Relaxed structures: Pnnm PtGe2(101) on P42/mnm MgF2(110)

1 cell of PtGe2(101) on 2 of MgF2(110), with [010] along [001]; the film is strained by +0.3% and −2.6% in the plane and +1.4% along its normal. The learned potential PET-MAD placed the film on the substrate, for up to three pairs of terminations. DFT then relaxed up to 6 Å on each side of the interface, with the rest of the substrate held and the rest of the film rigid, and the same atoms of each slab alone.

The interface (48 F, 20 Ge, 24 Mg and 10 Pt atoms), relaxed in r2SCAN+rVV10:
102
Lattice="6.0533 0 0 0 6.4861 0 0 0 46.08" pbc="T T F"
F 3.024 0.006 6.941
F 6.051 0.006 6.941
Mg 1.512 0.001 8.092
Mg 4.538 0.001 8.092
F 1.515 2.018 8.14
F 4.542 2.018 8.14
F 1.515 4.469 8.129
F 4.542 4.469 8.129
Mg 0.002 3.244 8.347
Mg 3.028 3.244 8.347
F 3.025 6.482 9.498
F 6.051 6.482 9.498
F 0 3.248 10.254
F 3.027 3.248 10.254
Mg 0 0 11.471
Mg 3.027 0 11.471
F 1.514 1.288 11.504
F 4.54 1.288 11.504
F 1.514 5.201 11.509
F 4.541 5.201 11.509
Mg 1.513 3.245 11.551
Mg 4.54 3.245 11.551
F 0 3.243 12.802
F 3.027 3.243 12.802
F 0 0 13.485
F 3.027 0 13.485
Mg 1.513 0 14.765
Mg 4.54 0 14.765
F 1.513 1.963 14.765
F 4.54 1.963 14.765
Mg 0 3.243 14.765
Mg 3.027 3.243 14.765
F 1.513 4.523 14.765
F 4.54 4.523 14.765
F 0 0 16.045
F 3.027 0 16.045
F 0 3.243 16.728
F 3.027 3.243 16.728
Mg 0 0 18.008
Mg 3.027 0 18.008
F 1.513 1.28 18.008
F 4.54 1.28 18.008
Mg 1.513 3.243 18.008
Mg 4.54 3.243 18.008
F 1.513 5.206 18.008
F 4.54 5.206 18.008
F 0 3.243 19.288
F 3.027 3.243 19.288
F 0 0 19.972
F 3.027 0 19.972
Mg 3.03 3.25 21.247
F 1.513 4.531 21.243
F 4.545 4.531 21.244
Mg 1.506 0.003 21.262
Mg 4.551 0.003 21.264
F 1.515 1.964 21.262
F 4.544 1.964 21.262
Mg 0.002 3.249 21.261
F 3.028 6.479 22.54
F 0.005 0.003 22.59
F 0.008 3.282 23.222
F 3.033 3.281 23.198
Mg 3.038 0.023 24.475
F 4.529 1.283 24.534
Mg 1.54 3.268 24.522
Mg 4.532 3.27 24.532
Mg 0.002 0.038 24.622
F 1.539 1.276 24.569
F 1.526 5.26 24.613
F 4.542 5.259 24.607
F 0.012 3.202 25.72
F 3.035 3.27 25.722
Ge 0.116 2.568 27.776
Pt 5.436 0.232 27.92
Ge 1.627 5.816 27.912
Pt 2.386 3.48 28.125
Ge 3.226 1.142 28.419
Ge 4.676 4.41 28.513
Ge 0.112 0.125 30.368
Ge 1.648 3.431 30.42
Pt 2.409 1.032 30.864
Pt 5.408 4.264 30.931
Ge 4.695 1.927 31.277
Ge 3.146 5.179 31.338
Ge 1.674 2.064 33.063
Ge 0.14 5.303 33.06
Pt 5.445 2.935 33.525
Pt 2.421 6.183 33.527
Ge 4.702 0.568 33.987
Ge 3.167 3.816 33.988
Ge 1.65 0.598 35.763
Ge 0.161 3.838 35.762
Pt 5.453 1.509 36.213
Pt 2.409 4.755 36.212
Ge 3.172 2.388 36.569
Ge 4.692 5.628 36.572
Ge 0.19 2.178 38.606
Ge 1.628 5.421 38.605
Pt 2.468 3.094 38.81
Pt 5.402 6.34 38.81
Ge 3.197 0.831 39.165
Ge 4.676 4.07 39.16

The strained slab of Pnnm PtGe2(101) alone (20 Ge and 10 Pt atoms), relaxed in r2SCAN+rVV10:
30
Lattice="6.0533 0 0 0 6.4861 0 0 0 25.6" pbc="T T F"
Pt 5.495 0.622 7.307
Ge 0.161 2.962 7.305
Pt 2.447 3.863 7.305
Ge 1.725 6.202 7.3
Ge 3.266 1.566 7.564
Ge 4.674 4.812 7.561
Ge 0.177 0.245 9.643
Ge 1.718 3.488 9.644
Pt 2.478 1.108 10.021
Pt 5.469 4.35 10.018
Ge 4.731 2.009 10.483
Ge 3.217 5.254 10.483
Ge 1.714 2.103 12.229
Ge 0.18 5.342 12.227
Pt 5.485 2.973 12.691
Pt 2.461 6.222 12.693
Ge 4.742 0.607 13.153
Ge 3.207 3.854 13.154
Ge 1.69 0.636 14.929
Ge 0.201 3.877 14.928
Pt 5.493 1.548 15.379
Pt 2.449 4.794 15.379
Ge 3.212 2.427 15.736
Ge 4.732 5.667 15.738
Ge 0.23 2.216 17.772
Ge 1.668 5.46 17.771
Pt 2.508 3.133 17.976
Pt 5.442 6.379 17.977
Ge 3.237 0.869 18.332
Ge 4.716 4.109 18.326
